Relaxed surfaces of ZrW2O8 (P213)

Miller indices refer to the conventional cell with roughly a = 9.2 Å. A slab's termination, or an adsorbate's site, needn't be the most stable one. Unless it was free, the lattice is the bulk crystal's, which may come from another functional.

A (211) slab (96 O, 24 W and 12 Zr atoms), relaxed in r2SCAN+rVV10 with the first 81 atoms held:
132
Lattice="12.9901 0 0 0 15.9095 0 0 0 30.3008" pbc="T T F"
O 7.454 12.799 11.779
O 1.821 14.098 12.124
O 4.74 14.098 12.238
O 12.934 0.376 12.264
W 10.927 7.471 12.34
W 8.454 11.406 12.279
W 0 2.168 12.516
O 10.736 5.679 12.515
W 6.495 6.103 12.637
O 11.996 13.537 12.584
O 7.291 15.665 12.792
O 7.922 5.059 12.891
O 5.002 5.166 12.929
Zr 3.248 4.004 13.024
Zr 9.72 3.968 13.011
O 3.248 7.69 13.024
W 3.248 9.405 13.024
O 3.248 11.776 13.024
W 3.248 13.511 13.024
O 1.564 2.839 13.134
O 9.526 8.043 13.148
O 9.87 11.984 13.097
O 11.482 2.93 13.167
O 12.244 8.234 13.321
O 7.52 10.362 13.388
O 8.717 2.193 13.54
O 6.561 7.496 13.753
O 1.683 9.765 13.862
O 4.756 9.765 13.959
W 7.784 0.8 14.154
W 11.806 12.775 14.215
O 12.052 10.982 14.292
O 4.185 2.839 14.426
O 2.452 5.166 14.591
O 6.495 13.346 14.649
O 3.182 14.098 14.709
O 0 1.378 14.752
Zr 0 9.272 14.924
Zr 6.517 9.272 14.886
O 6.368 1.378 14.972
O 9.799 4.461 15
O 0.216 13.346 15.023
O 10.488 13.445 15.26
O 8.783 15.773 15.301
O 0.959 7.496 15.529
O 8.316 8.795 15.874
W 1.958 6.103 16.029
O 11.235 8.795 15.988
O 6.439 10.982 16.014
W 4.432 2.168 16.09
O 4.241 0.376 16.265
O 5.501 8.234 16.333
W 6.495 12.775 16.266
W 0 0.8 16.387
O 0.796 10.362 16.542
O 1.427 15.665 16.641
O 11.498 15.773 16.679
O 9.743 2.387 16.774
W 9.743 4.102 16.774
O 9.743 6.473 16.774
O 3.375 6.681 16.847
W 9.743 8.208 16.774
Zr 3.225 14.575 16.761
Zr 9.743 14.611 16.774
O 3.031 2.74 16.898
O 8.059 13.445 16.884
O 4.987 13.537 16.917
O 5.749 2.93 17.07
O 1.025 5.059 17.138
O 2.222 12.799 17.289
O 0.066 2.193 17.503
O 8.178 4.461 17.612
O 11.251 4.461 17.709
W 1.289 11.406 17.904
O 5.557 5.679 18.042
W 5.311 7.471 17.965
O 10.68 13.445 18.176
O 8.947 15.773 18.341
O 0 8.043 18.399
O 9.677 8.795 18.459
O 6.495 11.984 18.502
O 9.804 0.783 8.383
O 5.478 2.702 9.066
W 9.875 0.097 9.935
O 11.483 15.005 10.074
O 8.311 15.073 10.236
O 5.498 0.234 10.573
W 5.387 2.091 10.653
O 10.954 7.967 10.696
O 0.032 2.699 10.903
O 8.925 10.564 10.867
O 6.492 6.646 11.025
O 9.998 1.397 11.082
O 3.291 9.83 11.347
Zr 6.63 14.587 11.313
Zr 12.949 14.605 11.345
O 6.792 2.628 11.505
O 3.89 2.855 11.501
O 3.169 0.383 18.645
Zr 0.075 3.978 18.591
O 3.832 8.234 18.724
O 12.877 11.954 18.738
Zr 6.449 3.87 18.817
O 6.648 8.033 18.908
O 2.32 10.517 19.115
O 10.718 2.147 19.373
O 7.739 2.475 19.406
O 1.638 3.025 19.433
W 9.186 1.288 19.494
O 4.679 2.914 19.455
W 3.145 1.914 19.584
W 10.348 12.609 19.786
O 0.093 5.671 19.857
W 0.062 7.499 20.017
O 8.603 12.644 19.986
O 10.624 10.805 20.185
W 6.658 11.544 20.187
O 6.603 5.314 20.393
Zr 9.565 9.114 20.425
Zr 3.572 9.219 20.351
O 5.051 10.503 20.38
O 1.589 8.201 20.728
O 7.94 10.249 20.687
O 11.499 8.066 20.761
O 11.025 13.547 21.033
O 9.139 0.628 21.06
O 8.268 7.639 21.143
O 5.003 7.831 21.122
O 3.1 1.417 21.202
W 6.6 6.882 21.299
O 6.251 12.803 21.258
O 6.551 6.418 22.925

A (311) slab (128 O, 32 W and 16 Zr atoms), relaxed in r2SCAN+rVV10 with the first 110 atoms held:
176
Lattice="12.9901 0 0 6.495 21.5416 0 0 0 30.2387" pbc="T T F"
O 6.711 0.065 11.839
O 16.021 10.836 11.839
O 8.316 16.977 11.885
O 5.749 10.994 12.042
W 9.743 12.199 11.954
O 11.235 16.957 11.997
O 3.993 0.121 12.09
O 10.68 5.489 12.192
O 5.501 16.344 12.239
O 6.495 3.993 12.258
O 13.056 10.192 12.339
O 9.743 14.534 12.366
O 6.439 19.107 12.403
O 2.288 2.406 12.535
O 12.863 3.955 12.475
O 14.015 13.078 12.479
O 16.365 14.726 12.475
W 9.743 16.242 12.668
O 8.947 7.752 12.759
O 8.178 12.407 12.842
O 13.786 18.404 12.815
O 11.251 12.39 12.937
O 3.304 6.987 13.039
W 6.495 20.828 12.963
O 5.557 13.531 13.478
O 10.736 2.744 13.573
W 10.927 4.539 13.713
W 5.311 15.31 13.713
O 8.059 21.38 13.689
O 17.977 21.465 13.737
Zr 3.248 1.006 13.783
Zr 9.72 0.972 13.764
O 7.922 2.067 13.836
W 6.495 3.139 13.768
Zr 6.495 11.737 13.802
Zr 13.012 11.743 13.764
O 5.002 2.166 13.892
O 15.212 20.674 13.976
O 7.454 9.883 14.088
O 12.99 15.797 14.24
W 8.454 8.424 14.339
W 14.279 19.195 14.339
O 3.248 4.635 14.424
O 9.677 16.527 14.43
O 9.526 4.961 14.609
O 6.711 15.732 14.609
W 3.248 6.324 14.723
O 14.811 11.102 14.654
O 12.244 5.119 14.811
O 4.74 11.082 14.766
O 16.983 15.788 14.859
O 11.996 10.469 15.009
O 6.495 19.66 15.027
O 10.68 21.155 14.961
O 6.561 4.317 15.109
O 3.248 8.659 15.136
O 7.52 7.203 15.248
O 9.87 8.851 15.244
O 12.934 13.232 15.172
O 12.863 19.622 15.244
O 15.278 18.073 15.305
W 3.248 10.367 15.438
O 2.452 1.877 15.528
O 14.673 6.532 15.611
O 7.291 12.529 15.585
O 4.756 6.515 15.707
W 12.99 14.953 15.733
O 9.799 1.112 15.808
O 12.052 7.656 16.247
O 10.736 18.41 16.343
Zr 6.517 5.868 16.534
W 11.806 9.435 16.483
O 14.554 15.505 16.459
O 11.482 15.59 16.506
Zr 9.72 16.639 16.534
W 6.495 18.806 16.537
W 10.927 20.205 16.483
Zr 12.99 5.862 16.571
Zr 16.238 16.672 16.552
O 7.922 17.734 16.605
O 8.717 14.799 16.745
O 17.993 17.833 16.662
O 13.949 4.008 16.857
O 6.495 9.922 17.01
W 1.958 2.549 17.108
W 7.784 13.32 17.108
O 16.172 10.652 17.2
O 16.238 20.302 17.194
O 8.316 5.227 17.424
O 13.206 9.857 17.378
O 9.526 20.628 17.378
W 9.743 0.449 17.493
O 11.235 5.207 17.536
O 10.488 9.913 17.629
O 12.244 20.785 17.581
O 17.175 15.28 17.73
O 5.501 4.594 17.778
O 12.99 13.785 17.797
O 9.743 2.784 17.905
O 6.439 7.357 17.942
O 6.561 19.984 17.878
O 1.025 1.328 18.018
O 3.375 2.976 18.014
O 6.368 13.747 18.014
O 8.783 12.198 18.074
W 9.743 4.492 18.207
O 15.442 17.544 18.298
O 8.178 0.657 18.381
O 13.786 6.654 18.354
O 11.251 0.64 18.476
O 6.399 6.557 8.138
O 16.319 20.296 8.687
O 6.861 4.099 9.189
O 4.434 11.29 9.449
O 5.244 0.423 9.492
O 13.18 10.076 9.513
W 6.659 5.736 9.607
O 13.833 2.843 10.1
O 15.418 13.66 10.061
O 17.961 18.321 10.083
W 16.378 19.374 10.111
O 8.362 6.406 10.237
O 14.831 18.386 10.231
O 9.79 12.866 10.363
O 5.073 5.954 10.569
O 4.324 8.587 10.63
O 11.969 19.254 10.612
O 11.574 8.05 10.756
O 14.517 7.997 10.874
W 13.101 9.111 10.899
W 4.421 10.419 10.923
W 11.814 21.102 10.964
O 2.235 5.136 11.093
Zr 3.353 6.866 11.067
O 13.857 15.808 11.14
Zr 13.113 17.669 11.12
Zr 9.912 7.033 11.21
Zr 6.447 17.626 11.201
O 13.002 0.076 11.465
W 14.918 14.318 11.546
O 16.486 20.474 11.459
W 1.33 3.594 11.551
O 9.758 10.459 11.722
W 6.54 9.081 18.492
O 9.599 18.026 18.709
Zr 9.905 10.847 19.148
Zr 6.553 21.458 19.102
Zr 16.096 10.624 19.196
W 16.797 14.206 19.192
W 5.576 3.535 19.308
O 5.032 9.58 19.344
O 8.091 9.657 19.327
O 4.142 12.389 19.276
Zr 12.932 21.359 19.328
O 5.655 1.61 19.388
O 11.505 11.927 19.408
W 13.144 13.014 19.368
O 15.046 14.182 19.377
O 12.018 8.768 19.632
O 14.424 11.676 19.624
O 17.315 19.623 19.648
W 13.551 7.888 19.698
O 15.048 9 19.716
W 15.759 18.769 19.661
O 14.336 19.957 19.846
O 7.126 3.909 19.925
O 9.822 4.812 19.89
W 9.606 19.358 19.908
O 11.179 20.277 19.937
O 8.103 20.534 19.962
O 4.47 4.115 20.477
O 17.461 14.939 20.577
O 12.715 14.034 20.662
O 15.752 17.852 21.089
O 13.566 7.038 21.171
O 9.538 18.584 21.412

A (210) slab (160 O, 40 W and 20 Zr atoms), relaxed in r2SCAN+rVV10 with the first 88 atoms held:
220
Lattice="9.1854 0 0 0 20.5391 0 0 0 37.8784" pbc="T T F"
W 7.8 0.619 15.027
O 9.032 4.039 15.037
O 4.923 17.772 15.124
O 7.377 9.857 15.158
O 6.322 12.579 15.28
W 5.978 5.966 15.451
O 7.405 19.489 15.524
O 2.863 1.437 15.716
O 4.262 6.413 15.669
Zr 2.312 7.182 15.879
O 6.979 7.309 15.899
O 1.687 12.933 15.923
Zr 6.873 17.479 15.865
O 0.403 7.914 16.041
W 5.43 14.003 15.955
O 2.206 17.418 15.979
O 6.401 15.512 16.198
O 7.498 1.74 16.385
O 6.373 4.567 16.488
W 8.348 9.146 16.511
O 8.782 17.169 16.548
O 4.746 20.334 16.817
O 0.153 10.475 16.954
O 4.189 13.64 17.223
W 3.755 1.123 17.26
O 1.78 5.703 17.282
O 2.905 8.529 17.386
O 1.809 15.297 17.573
O 4.996 2.356 17.73
O 6.799 13.391 17.792
W 0.837 16.806 17.816
O 6.28 17.876 17.847
O 2.386 2.96 17.872
Zr 6.905 3.088 17.891
Zr 2.281 13.329 17.905
O 8.855 3.856 18.101
O 7.456 8.832 18.055
O 2.812 11.32 18.247
W 1.385 4.304 18.32
O 1.729 18.229 18.491
O 2.784 0.413 18.612
O 0.33 13.036 18.646
O 4.44 6.23 18.734
W 3.208 9.65 18.743
W 7.8 12.943 19.135
O 9.032 16.363 19.144
O 4.923 9.557 19.232
O 7.377 1.641 19.266
O 6.322 4.364 19.387
O 7.405 11.273 19.632
W 5.978 18.289 19.559
O 2.863 13.761 19.823
O 4.262 18.737 19.777
O 1.687 4.717 20.031
Zr 6.873 9.264 19.973
Zr 2.312 19.505 19.987
O 6.979 19.633 20.006
W 5.43 5.787 20.063
O 2.206 9.202 20.087
O 0.403 20.237 20.149
O 6.401 7.296 20.306
O 7.498 14.064 20.492
W 8.348 0.931 20.619
O 6.373 16.89 20.596
O 8.782 8.953 20.656
O 4.746 12.118 20.925
O 0.153 2.259 21.062
O 4.189 5.424 21.33
W 3.755 13.447 21.368
O 1.78 18.026 21.39
O 2.905 0.314 21.494
O 1.809 7.082 21.681
O 4.996 14.679 21.838
O 6.799 5.175 21.899
W 0.837 8.59 21.924
Zr 2.281 5.114 22.013
O 6.28 9.66 21.955
O 2.386 15.284 21.98
Zr 6.905 15.411 21.999
O 7.456 0.617 22.163
O 8.855 16.18 22.209
O 2.812 3.104 22.354
W 1.385 16.627 22.428
O 1.729 10.014 22.599
O 2.784 12.736 22.72
O 0.33 4.821 22.754
O 4.44 18.554 22.842
W 3.208 1.435 22.851
O 3.919 16.918 7.792
O 0.263 12.846 8.058
O 2.505 11.111 8.83
O 1.991 1.115 9.036
O 2.809 5.06 9.189
O 5.652 18.779 9.174
W 1.308 12.451 9.34
W 4.312 17.371 9.378
O 6.558 13.621 9.717
O 3.058 19.153 9.748
O 0.059 19.724 9.658
O 6.37 9.249 9.762
O 2.835 7.772 9.926
O 0.037 8.756 9.978
Zr 1.894 9.551 9.975
O 5.44 16.159 9.96
Zr 7.259 19.379 10.053
W 1.76 20.334 10.074
O 1.881 13.928 10.204
O 4.55 1.772 10.429
O 2.906 16.707 10.436
W 3.263 6.039 10.499
O 0.509 11.318 10.463
O 5.032 5.585 10.845
W 7.613 8.817 10.843
O 7.467 17.846 11.169
O 6.6 0.235 11.278
W 6.117 14.209 11.257
O 7.362 7.102 11.358
O 4.323 14.379 11.591
O 2.686 9.925 11.715
Zr 2.518 15.259 11.706
O 1.831 0.421 11.787
W 5.504 1.622 11.826
O 2.253 5.533 11.834
O 6.378 3.215 11.855
Zr 6.74 5.229 11.854
O 7.238 15.423 11.905
O 0.575 15.861 12.14
O 7.588 9.908 12.253
O 8.717 4.842 12.408
O 4.507 8.023 12.377
O 6.506 12.766 12.353
W 8.48 17.051 12.513
O 0.263 18.444 12.858
O 4.225 1.389 13.083
W 3.732 9.374 13.129
O 1.938 13.702 13.137
O 2.976 16.699 13.289
O 1.776 3 13.374
O 5.105 10.429 13.558
Zr 2.292 0.983 13.737
O 6.789 1.131 13.707
W 0.801 4.492 13.677
O 6.186 5.542 13.711
Zr 6.962 11.372 13.726
O 8.953 11.954 13.919
O 2.536 11.05 13.996
O 7.598 16.888 14.075
O 2.842 19.542 14.121
W 1.474 12.413 14.238
O 1.705 5.884 14.4
O 0.322 0.717 14.499
O 2.902 8.549 14.496
O 4.427 14.449 14.643
W 3.207 17.848 14.621
O 9.019 8.144 23.236
W 7.8 4.745 23.257
O 4.915 1.337 23.379
O 7.495 14.044 23.382
O 6.298 16.709 23.478
W 6.066 10.18 23.641
O 7.435 3.051 23.758
O 3.005 5.705 23.803
O 7.129 11.543 23.883
O 4.36 10.639 23.959
Zr 6.885 1.071 24.142
O 2.197 0.922 24.172
Zr 2.369 11.221 24.152
O 1.593 17.051 24.167
W 5.394 18.101 24.202
O 0.512 12.164 24.32
O 6.369 19.593 24.505
O 7.569 5.894 24.589
O 6.53 8.891 24.741
W 8.324 13.219 24.75
O 8.818 0.665 24.795
O 4.856 4.149 25.02
W 3.888 5.542 25.366
O 1.913 9.827 25.526
O 9.099 14.57 25.501
O 4.124 17.751 25.47
O 2.995 12.685 25.625
O 5.168 6.732 25.738
O 2.646 7.17 25.973
O 6.846 17.06 26.045
Zr 2.147 17.364 26.024
O 1.785 19.378 26.024
W 0.911 0.432 26.053
O 6.424 1.633 26.092
Zr 7.111 7.334 26.173
O 7.279 12.668 26.163
O 8.915 8.214 26.288
O 2.769 15.491 26.521
O 2.007 1.819 26.6
W 1.524 8.384 26.622
O 2.874 4.747 26.709
W 3.02 13.776 27.035
O 0.439 17.008 27.034
O 9.143 0.282 27.449
O 7.499 5.887 27.442
O 5.102 11.275 27.415
W 7.855 16.554 27.379
O 6.474 8.665 27.674
W 6.353 2.259 27.805
Zr 2.666 3.214 27.826
O 0.847 6.434 27.919
Zr 6.487 13.042 27.903
O 4.629 13.837 27.901
O 7.427 14.821 27.952
O 7.65 3.44 28.131
O 1.778 13.344 28.116
O 4.651 2.869 28.22
O 1.965 8.972 28.161
W 8.905 5.222 28.501
W 5.9 10.142 28.538
O 1.059 3.814 28.704
O 7.401 17.533 28.689
O 6.583 0.939 28.842
O 7.097 11.482 29.049
O 4.856 9.747 29.821
O 8.512 5.675 30.087
